Relaxed structures: P-4m2 AlInAs2(100) [zincblende (110)] on R3m InSe(0001)

6 cells of AlInAs2(100) on 10 of InSe(0001), with [011] along [10-10]; the film is strained by −1.0% and −3.4% in the plane and +1.8% along its normal. The learned potential PET-MAD placed the film on the substrate, for up to three pairs of terminations. DFT then relaxed up to 6 Å on each side of the interface, with the rest of the substrate held and the rest of the film rigid, and the same atoms of each slab alone.

The interface (36 Al, 72 As, 96 In and 60 Se atoms), relaxed in r2SCAN+rVV10:
264
Lattice="0 6.9663 0 -20.11 0 0 0 0 64" pbc="T T F"
Se -20.105 0.006 7.451
Se -16.083 0.006 7.451
Se -12.061 0.006 7.451
Se -8.039 0.006 7.451
Se -4.017 0.006 7.451
Se -18.094 3.489 7.451
Se -14.072 3.489 7.451
Se -10.05 3.489 7.451
Se -6.028 3.489 7.451
Se -2.006 3.489 7.451
In -20.105 2.328 8.724
In -16.083 2.328 8.724
In -12.061 2.328 8.724
In -8.039 2.328 8.724
In -4.017 2.328 8.724
In -18.094 5.812 8.724
In -14.072 5.812 8.724
In -10.05 5.812 8.724
In -6.028 5.812 8.724
In -2.006 5.812 8.724
In -16.088 2.322 11.52
In -12.066 2.322 11.52
In -8.044 2.322 11.52
In -4.022 2.322 11.52
In 0 2.322 11.52
In -18.099 5.805 11.52
In -14.077 5.805 11.52
In -10.055 5.805 11.52
In -6.033 5.805 11.52
In -2.011 5.805 11.52
Se -16.088 0 12.79
Se -12.066 0 12.79
Se -8.044 0 12.79
Se -4.022 0 12.79
Se 0 0 12.79
Se -18.099 3.483 12.79
Se -14.077 3.483 12.79
Se -10.055 3.483 12.79
Se -6.033 3.483 12.79
Se -2.011 3.483 12.79
Se -16.088 2.322 15.894
Se -12.066 2.322 15.894
Se -8.044 2.322 15.894
Se -4.022 2.322 15.894
Se 0 2.322 15.894
Se -18.099 5.805 15.894
Se -14.077 5.805 15.894
Se -10.055 5.805 15.894
Se -6.033 5.805 15.894
Se -2.011 5.805 15.894
In -18.099 1.161 17.164
In -14.077 1.161 17.164
In -10.055 1.161 17.164
In -6.033 1.161 17.164
In -2.011 1.161 17.164
In -16.088 4.644 17.164
In -12.066 4.644 17.164
In -8.044 4.644 17.164
In -4.022 4.644 17.164
In 0 4.644 17.164
In -18.099 1.161 19.952
In -14.077 1.161 19.952
In -10.055 1.161 19.952
In -6.033 1.161 19.952
In -2.011 1.161 19.952
In -16.088 4.644 19.952
In -12.066 4.644 19.952
In -8.044 4.644 19.952
In -4.022 4.644 19.952
In 0 4.644 19.952
Se -16.088 2.322 21.223
Se -12.066 2.322 21.223
Se -8.044 2.322 21.223
Se -4.022 2.322 21.223
Se 0 2.322 21.223
Se -18.099 5.805 21.223
Se -14.077 5.805 21.223
Se -10.055 5.805 21.223
Se -6.033 5.805 21.223
Se -2.011 5.805 21.223
Se -18.099 1.161 24.327
Se -14.077 1.161 24.327
Se -10.055 1.161 24.327
Se -6.033 1.161 24.327
Se -2.011 1.161 24.327
Se -16.088 4.644 24.327
Se -12.066 4.644 24.327
Se -8.044 4.644 24.327
Se -4.022 4.644 24.327
Se 0 4.644 24.327
In -12.066 0.003 25.6
In -0.006 0.006 25.573
In -18.098 3.487 25.59
In -14.081 3.485 25.601
In -10.048 3.479 25.608
In -6.036 3.486 25.57
In -2.011 3.48 25.59
In -16.087 6.965 25.613
In -8.046 6.963 25.595
In -4.014 6.963 25.584
In -0.026 0.045 28.336
In -6.026 3.473 28.331
In -16.106 0.01 28.424
In -10.037 3.447 28.413
In -18.1 3.513 28.372
In -14.096 3.496 28.401
In -2.019 3.47 28.37
In -8.048 6.93 28.383
In -3.982 6.941 28.356
In -12.059 6.96 28.397
Se -6.004 1.143 29.565
Se -18.143 1.189 29.63
Se -12.055 4.626 29.647
Se -4.036 4.615 29.62
Se -0.016 4.695 29.592
Se -10.042 1.119 29.695
Se -14.071 1.175 29.68
Se -2.016 1.166 29.676
Se -16.107 4.65 29.708
Se -8.009 4.612 29.673
As -16.729 1.142 32.868
As -6.712 1.162 32.908
As -20.099 3.447 32.88
As -10.058 3.482 32.852
As -13.398 5.797 32.852
As -3.333 5.824 32.878
In -14.24 1.168 33.445
In -17.599 3.477 33.443
In -4.215 1.178 33.483
In -7.572 3.506 33.458
In -10.909 5.816 33.455
In -0.843 5.787 33.471
Al -17.341 0.332 35.105
Al -7.31 0.348 35.139
Al -0.585 2.64 35.12
Al -10.654 2.665 35.096
Al -14 4.983 35.094
Al -3.947 4.992 35.106
As -19.796 0.373 35.167
As -9.764 0.393 35.167
As -13.103 2.715 35.16
As -3.042 2.725 35.168
As -16.454 5.026 35.153
As -6.404 5.046 35.16
As -16.625 1.323 37.261
As -6.571 1.336 37.276
In -14.03 1.483 37.279
In -3.975 1.486 37.281
As -19.974 3.643 37.265
As -9.926 3.649 37.255
In -17.379 3.803 37.279
In -7.331 3.812 37.279
As -13.283 5.968 37.256
As -3.222 5.974 37.263
In -10.689 6.126 37.285
In -0.625 6.119 37.285
Al -17.37 0.315 39.379
Al -7.315 0.315 39.379
As -19.814 0.383 39.379
As -9.758 0.383 39.379
Al -10.667 2.637 39.379
Al -0.612 2.637 39.379
As -13.11 2.705 39.379
As -3.055 2.705 39.379
As -16.462 5.027 39.379
Al -14.018 4.959 39.379
As -6.407 5.027 39.379
Al -3.963 4.959 39.379
As -16.621 1.345 41.486
As -6.566 1.345 41.486
In -14.029 1.488 41.487
In -3.974 1.488 41.487
As -19.972 3.667 41.486
As -9.917 3.667 41.486
In -17.381 3.81 41.487
In -7.326 3.81 41.487
As -13.269 5.989 41.486
As -3.214 5.989 41.486
In -10.678 6.132 41.487
In -0.623 6.132 41.487
Al -17.37 0.315 43.595
Al -7.315 0.315 43.595
As -19.814 0.383 43.595
As -9.758 0.383 43.595
Al -10.667 2.637 43.595
Al -0.612 2.637 43.595
As -13.11 2.705 43.595
As -3.055 2.705 43.595
As -16.462 5.027 43.595
Al -14.018 4.959 43.595
As -6.407 5.027 43.595
Al -3.963 4.959 43.595
As -16.621 1.345 45.703
As -6.566 1.345 45.703
In -14.029 1.488 45.704
In -3.974 1.488 45.704
As -19.972 3.667 45.703
As -9.917 3.667 45.703
In -17.381 3.81 45.704
In -7.326 3.81 45.704
As -13.269 5.989 45.703
As -3.214 5.989 45.703
In -10.678 6.132 45.704
In -0.623 6.132 45.704
Al -17.37 0.315 47.812
Al -7.315 0.315 47.812
As -19.814 0.383 47.812
As -9.758 0.383 47.812
Al -10.667 2.637 47.812
Al -0.612 2.637 47.812
As -13.11 2.705 47.812
As -3.055 2.705 47.812
As -16.462 5.027 47.812
Al -14.018 4.959 47.812
As -6.407 5.027 47.812
Al -3.963 4.959 47.812
As -16.621 1.345 49.919
As -6.566 1.345 49.919
In -14.029 1.488 49.92
In -3.974 1.488 49.92
As -19.972 3.667 49.919
As -9.917 3.667 49.919
In -17.381 3.81 49.92
In -7.326 3.81 49.92
As -13.269 5.989 49.919
As -3.214 5.989 49.919
In -10.678 6.132 49.92
In -0.623 6.132 49.92
Al -17.384 0.3 51.994
Al -7.329 0.3 51.994
Al -10.681 2.622 51.994
Al -0.626 2.622 51.994
Al -14.033 4.944 51.994
Al -3.978 4.944 51.994
As -19.834 0.36 52.06
As -9.779 0.36 52.06
As -13.13 2.682 52.06
As -3.075 2.682 52.06
As -16.482 5.004 52.06
As -6.427 5.004 52.06
As -16.604 1.356 54.068
As -6.549 1.356 54.068
As -19.956 3.678 54.068
As -9.9 3.678 54.068
As -13.252 6 54.068
As -3.197 6 54.068
In -14.002 1.512 54.271
In -3.947 1.512 54.271
In -17.353 3.835 54.271
In -7.298 3.835 54.271
In -10.65 6.157 54.271
In -0.595 6.157 54.271
Al -10.903 2.304 55.791
Al -0.848 2.304 55.791
Al -14.255 4.626 55.791
Al -4.2 4.626 55.791
Al -17.607 6.948 55.791
Al -7.551 6.948 55.791
As -19.901 0.257 56.561
As -9.845 0.257 56.561
As -13.197 2.579 56.561
As -3.142 2.579 56.561
As -16.549 4.901 56.561
As -6.494 4.901 56.561

The strained slab of P-4m2 AlInAs2(100) [zincblende (110)] alone (36 Al, 72 As and 36 In atoms), relaxed in r2SCAN+rVV10:
144
Lattice="0 6.9663 0 -20.11 0 0 0 0 38.4" pbc="T T F"
As -16.75 1.154 7.347
As -6.695 1.154 7.347
As -20.101 3.476 7.347
As -10.046 3.476 7.348
As -13.398 5.798 7.348
As -3.343 5.798 7.347
In -14.272 1.147 7.989
In -4.217 1.147 7.988
In -17.623 3.469 7.989
In -7.568 3.469 7.988
In -10.92 5.791 7.989
In -0.865 5.791 7.989
Al -17.356 0.331 9.584
Al -7.3 0.332 9.584
Al -10.652 2.653 9.584
Al -0.597 2.654 9.584
Al -14.004 4.976 9.584
Al -3.949 4.975 9.584
As -19.808 0.388 9.664
As -9.752 0.388 9.664
As -13.104 2.71 9.664
As -3.049 2.71 9.664
As -16.456 5.032 9.664
As -6.401 5.032 9.664
As -16.63 1.326 11.744
As -6.575 1.326 11.744
As -19.982 3.648 11.744
As -9.927 3.648 11.744
As -13.278 5.97 11.744
As -3.224 5.97 11.744
In -14.035 1.482 11.781
In -3.98 1.482 11.781
In -17.387 3.804 11.781
In -7.331 3.804 11.781
In -10.683 6.126 11.781
In -0.628 6.126 11.781
Al -17.367 0.323 13.868
Al -7.312 0.323 13.868
As -19.81 0.391 13.868
As -9.755 0.391 13.868
Al -10.663 2.645 13.868
Al -0.608 2.645 13.868
As -13.107 2.713 13.868
As -3.052 2.713 13.868
As -16.459 5.035 13.868
Al -14.015 4.967 13.868
As -6.404 5.035 13.868
Al -3.96 4.967 13.868
As -16.617 1.353 15.976
As -6.562 1.353 15.976
In -14.026 1.496 15.976
In -3.971 1.496 15.976
As -19.969 3.675 15.976
As -9.914 3.675 15.976
In -17.378 3.818 15.976
In -7.323 3.818 15.976
As -13.266 5.997 15.976
As -3.211 5.997 15.976
In -10.675 6.14 15.976
In -0.62 6.14 15.976
Al -17.367 0.323 18.084
Al -7.312 0.323 18.084
As -19.81 0.391 18.084
As -9.755 0.391 18.084
Al -10.663 2.645 18.084
Al -0.608 2.645 18.084
As -13.107 2.713 18.084
As -3.052 2.713 18.084
As -16.459 5.035 18.084
Al -14.015 4.967 18.084
As -6.404 5.035 18.084
Al -3.96 4.967 18.084
As -16.617 1.353 20.192
As -6.562 1.353 20.192
In -14.026 1.496 20.193
In -3.971 1.496 20.193
As -19.969 3.675 20.192
As -9.914 3.675 20.192
In -17.378 3.818 20.193
In -7.323 3.818 20.193
As -13.266 5.997 20.192
As -3.211 5.997 20.192
In -10.675 6.14 20.193
In -0.62 6.14 20.193
Al -17.367 0.323 22.301
Al -7.312 0.323 22.301
As -19.81 0.391 22.301
As -9.755 0.391 22.301
Al -10.663 2.645 22.301
Al -0.608 2.645 22.301
As -13.107 2.713 22.301
As -3.052 2.713 22.301
As -16.459 5.035 22.301
Al -14.015 4.967 22.301
As -6.404 5.035 22.301
Al -3.96 4.967 22.301
As -16.617 1.353 24.409
As -6.562 1.353 24.409
In -14.026 1.496 24.409
In -3.971 1.496 24.409
As -19.969 3.675 24.409
As -9.914 3.675 24.409
In -17.378 3.818 24.409
In -7.323 3.818 24.409
As -13.266 5.997 24.409
As -3.211 5.997 24.409
In -10.675 6.14 24.409
In -0.62 6.14 24.409
Al -17.381 0.308 26.483
Al -7.326 0.308 26.483
As -19.83 0.368 26.549
As -9.775 0.368 26.549
Al -10.678 2.63 26.483
Al -0.623 2.63 26.483
As -13.127 2.69 26.549
As -3.072 2.69 26.549
As -16.479 5.012 26.549
Al -14.029 4.952 26.483
As -6.424 5.012 26.549
Al -3.974 4.952 26.483
As -16.601 1.364 28.557
As -6.546 1.364 28.557
As -19.952 3.686 28.557
As -9.897 3.686 28.557
As -13.249 6.008 28.557
As -3.194 6.008 28.557
In -13.998 1.52 28.76
In -3.943 1.52 28.76
In -17.35 3.843 28.76
In -7.295 3.843 28.76
In -10.647 6.165 28.76
In -0.592 6.165 28.76
Al -10.9 2.312 30.281
Al -0.845 2.312 30.281
Al -14.252 4.634 30.281
Al -4.197 4.634 30.281
Al -17.603 6.956 30.281
Al -7.548 6.956 30.281
As -19.897 0.265 31.05
As -9.842 0.265 31.05
As -13.194 2.587 31.05
As -3.139 2.587 31.05
As -16.546 4.909 31.05
As -6.49 4.909 31.05

The interface (36 Al, 72 As, 96 In and 60 Se atoms), relaxed in r2SCAN+rVV10:
264
Lattice="0 6.9663 0 -20.11 0 0 0 0 64" pbc="T T F"
Se -20.105 0.006 7.413
Se -16.083 0.006 7.413
Se -12.061 0.006 7.413
Se -8.039 0.006 7.413
Se -4.017 0.006 7.413
Se -18.094 3.489 7.413
Se -14.072 3.489 7.413
Se -10.05 3.489 7.413
Se -6.028 3.489 7.413
Se -2.006 3.489 7.413
In -20.105 2.328 8.687
In -16.083 2.328 8.687
In -12.061 2.328 8.687
In -8.039 2.328 8.687
In -4.017 2.328 8.687
In -18.094 5.812 8.687
In -14.072 5.812 8.687
In -10.05 5.812 8.687
In -6.028 5.812 8.687
In -2.006 5.812 8.687
In -16.088 2.322 11.482
In -12.066 2.322 11.482
In -8.044 2.322 11.482
In -4.022 2.322 11.482
In 0 2.322 11.482
In -18.099 5.805 11.482
In -14.077 5.805 11.482
In -10.055 5.805 11.482
In -6.033 5.805 11.482
In -2.011 5.805 11.482
Se -16.088 0 12.752
Se -12.066 0 12.752
Se -8.044 0 12.752
Se -4.022 0 12.752
Se 0 0 12.752
Se -18.099 3.483 12.752
Se -14.077 3.483 12.752
Se -10.055 3.483 12.752
Se -6.033 3.483 12.752
Se -2.011 3.483 12.752
Se -16.088 2.322 15.857
Se -12.066 2.322 15.857
Se -8.044 2.322 15.857
Se -4.022 2.322 15.857
Se 0 2.322 15.857
Se -18.099 5.805 15.857
Se -14.077 5.805 15.857
Se -10.055 5.805 15.857
Se -6.033 5.805 15.857
Se -2.011 5.805 15.857
In -18.099 1.161 17.127
In -14.077 1.161 17.127
In -10.055 1.161 17.127
In -6.033 1.161 17.127
In -2.011 1.161 17.127
In -16.088 4.644 17.127
In -12.066 4.644 17.127
In -8.044 4.644 17.127
In -4.022 4.644 17.127
In 0 4.644 17.127
In -18.099 1.161 19.914
In -14.077 1.161 19.914
In -10.055 1.161 19.914
In -6.033 1.161 19.914
In -2.011 1.161 19.914
In -16.088 4.644 19.914
In -12.066 4.644 19.914
In -8.044 4.644 19.914
In -4.022 4.644 19.914
In 0 4.644 19.914
Se -16.088 2.322 21.185
Se -12.066 2.322 21.185
Se -8.044 2.322 21.185
Se -4.022 2.322 21.185
Se 0 2.322 21.185
Se -18.099 5.805 21.185
Se -14.077 5.805 21.185
Se -10.055 5.805 21.185
Se -6.033 5.805 21.185
Se -2.011 5.805 21.185
Se -18.099 1.161 24.289
Se -14.077 1.161 24.289
Se -10.055 1.161 24.289
Se -6.033 1.161 24.289
Se -2.011 1.161 24.289
Se -16.088 4.644 24.289
Se -12.066 4.644 24.289
Se -8.044 4.644 24.289
Se -4.022 4.644 24.289
Se 0 4.644 24.289
In -20.106 0.002 25.546
In -16.092 0.002 25.549
In -2.016 3.485 25.535
In -8.046 0.003 25.561
In -18.096 3.481 25.56
In -14.075 3.488 25.556
In -10.057 3.482 25.573
In -6.03 3.48 25.567
In -12.062 6.965 25.575
In -4.024 6.963 25.567
In -16.12 0.024 28.332
In -14.086 3.514 28.346
In -2.025 3.475 28.302
In -20.085 6.961 28.32
In -12.08 0.006 28.388
In -18.101 3.467 28.351
In -10.076 3.478 28.384
In -6.015 3.45 28.367
In -4.025 6.925 28.364
In -8.046 6.953 28.363
Se -6.024 1.123 29.643
Se -14.118 1.189 29.598
Se -1.991 1.154 29.563
Se -8.03 4.621 29.616
Se -0.022 4.63 29.565
Se -16.107 4.677 29.611
Se -18.117 1.158 29.655
Se -10.054 1.152 29.671
Se -12.088 4.647 29.668
Se -4.004 4.608 29.656
As -12.838 0.708 32.881
As -2.811 0.709 32.897
As -16.199 3.04 32.867
As -6.143 3.077 32.871
As -19.532 5.397 32.917
As -9.506 5.368 32.861
Al -10.542 0.457 33.641
Al -13.902 2.762 33.641
Al -7.209 5.117 33.649
Al -0.507 0.465 33.674
Al -3.851 2.776 33.655
Al -17.236 5.097 33.665
In -16.996 1.977 35.168
In -6.948 1.999 35.161
In -10.305 4.314 35.163
In -0.242 4.32 35.189
In -13.632 6.625 35.181
In -3.608 6.631 35.196
As -19.604 1.839 35.383
As -9.55 1.834 35.366
As -12.908 4.137 35.368
As -2.848 4.151 35.377
As -16.235 6.467 35.384
As -6.213 6.48 35.381
As -12.775 0.833 37.391
Al -10.326 0.774 37.447
As -2.727 0.834 37.395
As -16.136 3.148 37.384
As -6.082 3.155 37.384
As -19.482 5.481 37.398
As -9.438 5.474 37.383
Al -0.277 0.774 37.454
Al -13.686 3.091 37.451
Al -3.633 3.093 37.452
Al -17.032 5.411 37.455
Al -6.99 5.415 37.454
As -19.626 1.815 39.527
As -9.571 1.815 39.527
In -17.035 1.958 39.528
In -6.98 1.958 39.528
As -12.923 4.137 39.527
As -2.868 4.137 39.527
In -10.332 4.28 39.528
In -0.277 4.28 39.528
As -16.274 6.459 39.527
As -6.22 6.459 39.527
In -13.683 6.602 39.528
In -3.628 6.602 39.528
Al -10.32 0.785 41.636
Al -0.265 0.785 41.636
As -12.764 0.853 41.636
As -2.709 0.853 41.636
Al -13.672 3.107 41.636
Al -3.617 3.107 41.636
As -16.116 3.175 41.636
As -6.061 3.175 41.636
Al -17.024 5.429 41.636
Al -6.969 5.429 41.636
As -19.467 5.497 41.636
As -9.412 5.497 41.636
As -19.626 1.815 43.744
As -9.571 1.815 43.744
In -17.035 1.958 43.744
In -6.98 1.958 43.744
As -12.923 4.137 43.744
As -2.868 4.137 43.744
In -10.332 4.28 43.744
In -0.277 4.28 43.744
As -16.274 6.459 43.744
As -6.22 6.459 43.744
In -13.683 6.602 43.744
In -3.628 6.602 43.744
Al -10.32 0.785 45.852
Al -0.265 0.785 45.852
As -12.764 0.853 45.852
As -2.709 0.853 45.852
Al -13.672 3.107 45.852
Al -3.617 3.107 45.852
As -16.116 3.175 45.852
As -6.061 3.175 45.852
Al -17.024 5.429 45.852
Al -6.969 5.429 45.852
As -19.467 5.497 45.852
As -9.412 5.497 45.852
As -19.626 1.815 47.96
As -9.571 1.815 47.96
In -17.035 1.958 47.961
In -6.98 1.958 47.961
As -12.923 4.137 47.96
As -2.868 4.137 47.96
In -10.332 4.28 47.961
In -0.277 4.28 47.961
As -16.274 6.459 47.96
As -6.22 6.459 47.96
In -13.683 6.602 47.961
In -3.628 6.602 47.961
Al -10.32 0.785 50.069
Al -0.265 0.785 50.069
As -12.764 0.853 50.069
As -2.709 0.853 50.069
Al -13.672 3.107 50.069
Al -3.617 3.107 50.069
As -16.116 3.175 50.069
As -6.061 3.175 50.069
Al -17.024 5.429 50.069
Al -6.969 5.429 50.069
As -19.467 5.497 50.069
As -9.412 5.497 50.069
In -17.046 1.944 52.148
In -6.991 1.944 52.148
In -10.343 4.266 52.148
In -0.288 4.266 52.148
In -13.695 6.588 52.148
In -3.64 6.588 52.148
As -19.642 1.789 52.191
As -9.587 1.789 52.191
As -12.939 4.112 52.191
As -2.884 4.112 52.191
As -16.291 6.434 52.191
As -6.236 6.434 52.191
As -12.759 0.843 54.268
As -2.704 0.843 54.268
As -16.111 3.165 54.268
As -6.056 3.165 54.268
As -19.463 5.487 54.268
As -9.408 5.487 54.268
Al -10.311 0.778 54.352
Al -0.256 0.778 54.352
Al -13.663 3.1 54.352
Al -3.608 3.1 54.352
Al -17.014 5.422 54.352
Al -6.959 5.422 54.352
In -17.295 1.597 55.927
In -7.24 1.597 55.927
In -10.592 3.919 55.927
In -0.537 3.919 55.927
In -13.943 6.241 55.927
In -3.888 6.241 55.927
As -19.767 1.609 56.587
As -9.712 1.609 56.587
As -13.063 3.931 56.587
As -3.008 3.931 56.587
As -16.415 6.253 56.587
As -6.36 6.253 56.587

The strained slab of P-4m2 AlInAs2(100) [zincblende (110)] alone (36 Al, 72 As and 36 In atoms), relaxed in r2SCAN+rVV10:
144
Lattice="0 6.9663 0 -20.11 0 0 0 0 38.4" pbc="T T F"
As -12.855 0.724 7.337
As -2.801 0.725 7.336
As -16.207 3.047 7.337
As -6.152 3.046 7.336
As -19.56 5.37 7.337
As -9.503 5.368 7.336
Al -10.559 0.448 8.118
Al -0.506 0.45 8.118
Al -13.912 2.77 8.118
Al -3.857 2.771 8.118
Al -17.264 5.094 8.118
Al -7.208 5.093 8.118
In -17.012 1.987 9.631
In -6.956 1.986 9.63
In -10.308 4.308 9.63
In -0.253 4.309 9.631
In -13.659 6.63 9.631
In -3.605 6.631 9.63
As -19.609 1.832 9.838
As -9.554 1.831 9.838
As -12.906 4.153 9.838
As -2.851 4.154 9.838
As -16.258 6.476 9.838
As -6.202 6.475 9.838
As -12.787 0.828 11.841
As -2.732 0.828 11.841
As -6.084 3.15 11.841
As -16.139 3.15 11.841
As -19.491 5.472 11.841
As -9.435 5.471 11.841
Al -10.334 0.773 11.918
Al -0.28 0.774 11.917
Al -13.686 3.095 11.918
Al -3.631 3.096 11.917
Al -17.038 5.418 11.917
Al -6.983 5.418 11.917
As -19.626 1.815 13.991
As -9.571 1.815 13.991
In -17.035 1.958 13.991
In -6.98 1.958 13.991
As -12.923 4.137 13.991
As -2.868 4.137 13.991
In -10.332 4.28 13.991
In -0.277 4.28 13.991
As -16.274 6.459 13.991
As -6.22 6.459 13.991
In -13.683 6.602 13.991
In -3.628 6.602 13.991
Al -10.32 0.785 16.1
Al -0.265 0.785 16.1
As -12.764 0.853 16.099
As -2.709 0.853 16.099
Al -13.672 3.107 16.1
Al -3.617 3.107 16.1
As -16.116 3.175 16.099
As -6.061 3.175 16.099
Al -17.024 5.429 16.1
Al -6.969 5.429 16.1
As -19.467 5.497 16.099
As -9.412 5.497 16.099
As -19.626 1.815 18.207
As -9.571 1.815 18.207
In -17.035 1.958 18.208
In -6.98 1.958 18.208
As -12.923 4.137 18.207
As -2.868 4.137 18.207
In -10.332 4.28 18.208
In -0.277 4.28 18.208
As -16.274 6.459 18.207
As -6.22 6.459 18.207
In -13.683 6.602 18.208
In -3.628 6.602 18.208
Al -10.32 0.785 20.316
Al -0.265 0.785 20.316
As -12.764 0.853 20.316
As -2.709 0.853 20.316
Al -13.672 3.107 20.316
Al -3.617 3.107 20.316
As -16.116 3.175 20.316
As -6.061 3.175 20.316
Al -17.024 5.429 20.316
Al -6.969 5.429 20.316
As -19.467 5.497 20.316
As -9.412 5.497 20.316
As -19.626 1.815 22.424
As -9.571 1.815 22.424
In -17.035 1.958 22.424
In -6.98 1.958 22.424
As -12.923 4.137 22.424
As -2.868 4.137 22.424
In -10.332 4.28 22.424
In -0.277 4.28 22.424
As -16.274 6.459 22.424
As -6.22 6.459 22.424
In -13.683 6.602 22.424
In -3.628 6.602 22.424
Al -10.32 0.785 24.533
Al -0.265 0.785 24.533
As -12.764 0.853 24.532
As -2.709 0.853 24.532
Al -13.672 3.107 24.533
Al -3.617 3.107 24.533
As -16.116 3.175 24.532
As -6.061 3.175 24.532
Al -17.024 5.429 24.533
Al -6.969 5.429 24.533
As -19.467 5.497 24.532
As -9.412 5.497 24.532
In -17.046 1.944 26.612
In -6.991 1.944 26.612
In -10.343 4.266 26.612
In -0.288 4.266 26.612
In -13.695 6.588 26.612
In -3.64 6.588 26.612
As -19.642 1.789 26.654
As -9.587 1.789 26.654
As -12.939 4.112 26.654
As -2.884 4.112 26.654
As -16.291 6.434 26.654
As -6.236 6.434 26.654
As -12.759 0.843 28.732
As -2.704 0.843 28.732
As -16.111 3.165 28.732
As -6.056 3.165 28.732
As -19.463 5.487 28.732
As -9.408 5.487 28.732
Al -10.311 0.778 28.816
Al -0.256 0.778 28.816
Al -13.663 3.1 28.816
Al -3.608 3.1 28.816
Al -17.014 5.422 28.816
Al -6.959 5.422 28.816
In -17.295 1.597 30.39
In -7.24 1.597 30.39
In -10.592 3.919 30.39
In -0.537 3.919 30.39
In -13.943 6.241 30.39
In -3.888 6.241 30.39
As -19.767 1.609 31.05
As -9.712 1.609 31.05
As -13.063 3.931 31.05
As -3.008 3.931 31.05
As -16.415 6.253 31.05
As -6.36 6.253 31.05
